Relaxed structures from a DFT study of gaseous BOCl2; name: dichlorooxoboron

They can include metastable forms and fragments. An ion may have rearranged or come apart. Learned potentials proposed many of the starting structures.

The neutral form of BOCl2 (1 B, 2 Cl and 1 O atoms, doublet), relaxed in ωB97X-D3(BJ):
4
pbc="F F F"
B -0.021 -0.066 -0.025
O -0.401 -1.261 -0.49
Cl -0.7 1.355 -0.778
Cl 1.121 -0.028 1.294

The cation of BOCl2 (1 B, 2 Cl and 1 O atoms, charge +1, singlet), relaxed in ωB97X-D3(BJ):
4
pbc="F F F"
B -0.188 0.332 -0.442
O 0.105 -0.774 0.082
Cl -0.598 1.688 -1.229
Cl 0.681 -1.245 1.589

The anion of BOCl2 (1 B, 2 Cl and 1 O atoms, charge -1, singlet), relaxed in ωB97X-D3(BJ):
4
pbc="F F F"
B -0.036 -0.206 -0.11
O -0.225 -1.298 -0.691
Cl -0.761 1.445 -0.611
Cl 1.022 0.059 1.412
